Relaxed structures: Fm-3m Pt(110) on P63/mcm Zr5Si3(10-10)

4 cells of Pt(110) on 1 of Zr5Si3(10-10), with [1-10] along [0001]; the film is strained by +1.5% and −0.2% in the plane and −0.6% along its normal. The learned potential PET-MAD placed the film on the substrate, for up to three pairs of terminations. DFT then relaxed up to 6 Å on each side of the interface, with the rest of the substrate held and the rest of the film rigid, and the same atoms of each slab alone.

The interface (36 Pt, 12 Si and 20 Zr atoms), relaxed in r2SCAN+rVV10:
68
Lattice="5.5519 0 0 0 7.9853 0 0 0 38.4" pbc="T T F"
Zr 4.162 2.934 7.139
Zr 1.386 5.057 7.138
Zr 0.003 0.003 7.57
Zr 2.774 0.003 7.568
Si 1.391 2.45 7.849
Si 4.166 5.539 7.845
Si 4.165 1.529 9.495
Si 1.39 6.458 9.494
Zr 0 3.994 9.832
Zr 2.776 3.995 9.831
Zr 1.387 1.022 10.412
Zr 4.162 6.963 10.411
Zr 4.164 2.027 12.155
Si 1.388 3.107 12.155
Si 4.164 4.878 12.155
Zr 1.388 5.958 12.155
Zr 1.388 1.014 13.91
Zr 4.164 6.972 13.91
Zr 0 3.983 14.434
Zr 2.776 3.983 14.434
Si 4.164 1.546 14.879
Si 1.388 6.44 14.864
Si 1.388 2.392 16.327
Si 4.164 5.572 16.304
Zr 0 7.981 16.86
Zr 2.776 7.981 16.859
Zr 4.164 3.065 17.342
Zr 1.388 4.933 17.258
Zr 4.164 6.105 18.927
Si 4.164 1.129 19.041
Zr 1.388 1.978 19.011
Si 1.388 6.288 19.444
Pt 0.005 4.084 19.962
Pt 2.771 4.084 19.962
Pt 0.033 7.952 20.495
Pt 2.743 7.952 20.494
Pt 4.164 2.177 21.515
Pt 1.388 2.113 21.744
Pt 1.388 5.874 21.827
Pt 4.164 5.877 21.757
Pt 2.786 3.965 23.142
Pt 5.541 3.965 23.142
Pt 2.782 0.02 23.181
Pt 5.545 0.02 23.181
Pt 1.387 2.001 24.55
Pt 4.163 1.991 24.489
Pt 4.163 5.975 24.539
Pt 1.387 5.987 24.56
Pt 2.775 3.987 25.931
Pt 5.551 3.987 25.931
Pt 2.775 7.979 25.931
Pt 5.551 7.979 25.931
Pt 1.39 1.992 27.284
Pt 4.166 1.992 27.284
Pt 1.39 5.984 27.284
Pt 4.166 5.984 27.284
Pt 0.004 3.989 28.651
Pt 2.78 3.989 28.651
Pt 0.004 7.982 28.651
Pt 2.78 7.982 28.651
Pt 1.396 1.992 30.158
Pt 4.172 1.992 30.158
Pt 1.396 5.985 30.158
Pt 4.172 5.985 30.158
Pt 0.012 3.989 31.305
Pt 2.788 3.989 31.305
Pt 0.012 7.982 31.305
Pt 2.788 7.982 31.305

The slab of P63/mcm Zr5Si3(10-10) alone (12 Si and 20 Zr atoms), relaxed in r2SCAN+rVV10:
32
Lattice="5.5519 0 0 0 7.9853 0 0 0 25.6" pbc="T T F"
Zr 4.162 2.934 6.874
Zr 1.386 5.057 6.874
Zr 0.003 0.003 7.306
Zr 2.774 0.003 7.303
Si 1.391 2.45 7.584
Si 4.166 5.539 7.581
Si 4.165 1.529 9.23
Si 1.39 6.458 9.229
Zr 0 3.994 9.568
Zr 2.776 3.995 9.566
Zr 1.387 1.022 10.147
Zr 4.162 6.963 10.146
Zr 4.164 2.027 11.89
Si 1.388 3.107 11.89
Si 4.164 4.878 11.89
Zr 1.388 5.958 11.89
Zr 1.388 1.014 13.645
Zr 4.164 6.972 13.645
Zr 0 3.993 14.197
Zr 2.776 3.993 14.197
Si 4.164 1.561 14.579
Si 1.388 6.425 14.579
Si 1.388 2.449 16.136
Si 4.164 5.536 16.136
Zr 0 0 16.482
Zr 2.776 0 16.481
Zr 4.164 2.972 17.075
Zr 1.389 5.013 17.075
Zr 1.388 1.861 18.741
Zr 4.165 6.125 18.741
Si 4.162 0.874 18.762
Si 1.389 7.112 18.761

The strained slab of Fm-3m Pt(110) alone (36 Pt atoms), relaxed in r2SCAN+rVV10:
36
Lattice="5.5519 0 0 0 7.9853 0 0 0 24" pbc="T T F"
Pt 0.061 3.98 6.651
Pt 2.837 3.98 6.651
Pt 0.061 7.972 6.651
Pt 2.837 7.972 6.651
Pt 1.435 1.983 7.79
Pt 4.211 1.983 7.79
Pt 1.435 5.976 7.791
Pt 4.211 5.976 7.792
Pt 0.011 3.979 9.295
Pt 2.787 3.979 9.295
Pt 0.011 7.971 9.295
Pt 2.787 7.971 9.296
Pt 1.388 1.982 10.625
Pt 4.164 1.982 10.626
Pt 1.388 5.974 10.627
Pt 4.164 5.974 10.626
Pt 2.775 3.978 12.007
Pt 5.551 3.978 12.007
Pt 2.775 7.971 12.007
Pt 5.551 7.971 12.007
Pt 1.389 1.983 13.361
Pt 4.165 1.983 13.361
Pt 1.389 5.975 13.361
Pt 4.165 5.975 13.361
Pt 0.004 3.981 14.727
Pt 2.78 3.981 14.727
Pt 0.004 7.973 14.727
Pt 2.78 7.973 14.727
Pt 1.396 1.983 16.234
Pt 4.172 1.983 16.234
Pt 1.396 5.976 16.234
Pt 4.172 5.976 16.234
Pt 0.011 3.98 17.382
Pt 2.787 3.98 17.382
Pt 0.011 7.973 17.382
Pt 2.787 7.973 17.382

The interface (36 Pt, 12 Si and 20 Zr atoms), relaxed in r2SCAN+rVV10:
68
Lattice="5.5519 0 0 0 7.9853 0 0 0 38.4" pbc="T T F"
Si 4.166 0.907 6.948
Zr 4.159 6.162 6.949
Si 1.383 7.08 6.946
Zr 1.386 1.825 6.95
Zr 4.164 2.984 8.605
Zr 1.388 5.001 8.604
Zr 0.001 0 9.222
Zr 2.776 0.001 9.219
Si 1.389 2.439 9.543
Si 4.163 5.546 9.543
Si 4.165 1.565 11.101
Si 1.39 6.419 11.099
Zr 0.001 3.993 11.474
Zr 2.776 3.994 11.473
Zr 1.388 1.014 12.027
Zr 4.164 6.972 12.027
Zr 4.164 2.027 13.782
Si 1.388 3.107 13.782
Si 4.164 4.878 13.782
Zr 1.388 5.958 13.782
Zr 1.387 0.958 15.483
Zr 4.163 7.027 15.483
Zr 0 3.992 16.072
Zr 2.776 3.993 16.072
Si 4.163 1.575 16.515
Si 1.387 6.41 16.515
Si 1.389 2.363 17.778
Si 4.165 5.623 17.778
Zr 0 0.001 18.505
Zr 2.776 0 18.506
Zr 4.163 3.247 19.016
Zr 1.387 4.737 19.019
Pt 1.389 2.045 20.114
Pt 4.165 5.939 20.114
Pt 4.165 1.3 20.516
Pt 1.388 6.687 20.514
Pt 0 3.991 21.529
Pt 2.776 3.992 21.529
Pt 0 7.983 22.216
Pt 2.777 7.983 22.216
Pt 1.388 2.142 23.165
Pt 4.164 5.838 23.166
Pt 4.164 2.1 23.264
Pt 1.388 5.88 23.262
Pt 0 3.99 24.609
Pt 2.776 3.99 24.609
Pt 0 7.982 24.767
Pt 2.775 7.982 24.767
Pt 1.388 1.993 26.064
Pt 4.163 1.993 26.064
Pt 1.388 5.986 26.064
Pt 4.163 5.986 26.064
Pt 0.002 3.99 27.417
Pt 2.778 3.99 27.417
Pt 0.002 7.983 27.417
Pt 2.778 7.983 27.417
Pt 1.392 1.996 28.784
Pt 4.168 1.996 28.784
Pt 1.392 5.988 28.784
Pt 4.168 5.988 28.784
Pt 0.008 3.991 30.291
Pt 2.784 3.991 30.291
Pt 0.008 7.984 30.291
Pt 2.784 7.984 30.291
Pt 1.4 1.995 31.438
Pt 4.176 1.995 31.438
Pt 1.4 5.988 31.438
Pt 4.176 5.988 31.438

The slab of P63/mcm Zr5Si3(10-10) alone (12 Si and 20 Zr atoms), relaxed in r2SCAN+rVV10:
32
Lattice="5.5519 0 0 0 7.9853 0 0 0 25.6" pbc="T T F"
Si 4.166 0.907 6.878
Zr 1.386 1.825 6.88
Zr 4.159 6.162 6.878
Si 1.383 7.08 6.875
Zr 4.164 2.984 8.534
Zr 1.388 5.001 8.533
Zr 2.776 0.001 9.149
Zr 0.001 0 9.151
Si 1.389 2.439 9.472
Si 4.163 5.546 9.472
Si 4.165 1.565 11.03
Si 1.39 6.419 11.028
Zr 0.001 3.993 11.403
Zr 2.776 3.994 11.402
Zr 1.388 1.014 11.956
Zr 4.164 6.972 11.956
Zr 4.164 2.027 13.711
Si 1.388 3.107 13.711
Si 4.164 4.878 13.711
Zr 1.388 5.958 13.711
Zr 1.388 1.049 15.485
Zr 4.164 6.937 15.485
Zr 0 3.993 16.042
Zr 2.776 3.993 16.043
Si 4.164 1.537 16.346
Si 1.388 6.449 16.346
Si 1.387 2.46 18.143
Si 4.165 5.525 18.142
Zr 0 0 18.238
Zr 2.776 0 18.237
Zr 4.163 2.874 18.714
Zr 1.39 5.112 18.714

The interface (36 Pt, 12 Si and 20 Zr atoms), relaxed in r2SCAN+rVV10:
68
Lattice="5.5519 0 0 0 7.9853 0 0 0 38.4" pbc="T T F"
Si 1.388 2.424 6.858
Si 4.164 5.566 6.863
Zr 0.004 0.004 7.216
Zr 2.769 0.005 7.22
Zr 4.163 2.988 7.701
Zr 1.382 5.007 7.695
Si 4.164 0.918 9.475
Zr 1.387 1.976 9.534
Zr 4.162 6.011 9.535
Si 1.386 7.067 9.475
Zr 4.16 2.982 11.25
Zr 1.387 5.004 11.25
Zr 0 0 11.799
Zr 2.776 0 11.799
Si 1.388 2.439 12.184
Si 4.164 5.546 12.184
Si 4.164 1.554 13.719
Si 1.388 6.432 13.719
Zr 0 3.993 14.104
Zr 2.776 3.993 14.104
Zr 4.164 6.976 14.636
Zr 1.388 1.007 14.695
Zr 1.389 5.955 16.314
Zr 4.165 2.071 16.379
Si 4.165 4.912 16.446
Si 1.389 3.125 16.49
Zr 4.167 7.041 18.123
Zr 1.392 1.166 18.41
Si 1.392 6.526 18.761
Si 4.168 1.696 18.91
Zr 2.782 4.151 18.939
Zr 5.551 4.153 18.941
Pt 2.832 6.48 20.569
Pt 5.505 6.48 20.57
Pt 0.042 2.078 20.716
Pt 2.744 2.078 20.716
Pt 1.392 4.282 21.719
Pt 4.168 4.29 21.7
Pt 1.394 0.208 22.179
Pt 4.17 0.25 22.198
Pt 0.012 2.316 23.414
Pt 2.777 2.317 23.414
Pt 0.003 6.139 23.373
Pt 2.787 6.139 23.372
Pt 1.396 4.238 24.745
Pt 4.172 4.228 24.746
Pt 1.398 0.222 24.825
Pt 4.173 0.221 24.833
Pt 0.01 2.225 26.174
Pt 2.786 2.225 26.174
Pt 0.01 6.218 26.174
Pt 2.786 6.218 26.174
Pt 1.401 0.23 27.528
Pt 4.177 0.23 27.528
Pt 1.401 4.222 27.528
Pt 4.177 4.222 27.528
Pt 0.015 2.228 28.894
Pt 2.791 2.228 28.894
Pt 0.015 6.22 28.894
Pt 2.791 6.22 28.894
Pt 1.407 0.23 30.401
Pt 4.183 0.23 30.401
Pt 1.407 4.223 30.401
Pt 4.183 4.223 30.401
Pt 0.023 2.227 31.549
Pt 2.799 2.227 31.549
Pt 0.023 6.22 31.549
Pt 2.799 6.22 31.549

The slab of P63/mcm Zr5Si3(10-10) alone (12 Si and 20 Zr atoms), relaxed in r2SCAN+rVV10:
32
Lattice="5.5519 0 0 0 7.9853 0 0 0 25.6" pbc="T T F"
Si 1.388 2.424 6.707
Si 4.164 5.566 6.712
Zr 0.004 0.004 7.065
Zr 2.769 0.005 7.068
Zr 4.163 2.988 7.55
Zr 1.382 5.007 7.544
Si 4.164 0.918 9.323
Si 1.386 7.067 9.323
Zr 1.387 1.976 9.382
Zr 4.162 6.011 9.384
Zr 4.16 2.982 11.098
Zr 1.387 5.004 11.098
Zr 0 0 11.647
Zr 2.776 0 11.647
Si 1.388 2.439 12.033
Si 4.164 5.546 12.033
Si 4.164 1.554 13.567
Si 1.388 6.432 13.567
Zr 0 3.993 13.952
Zr 2.776 3.993 13.952
Zr 1.388 1.008 14.502
Zr 4.164 6.977 14.501
Zr 4.164 2.047 16.228
Zr 1.388 5.94 16.228
Si 1.387 3.074 16.273
Si 4.165 4.913 16.272
Zr 1.388 1.004 18.047
Zr 4.164 6.983 18.047
Zr 0 3.993 18.543
Zr 2.776 3.994 18.541
Si 4.164 1.582 18.907
Si 1.388 6.405 18.907
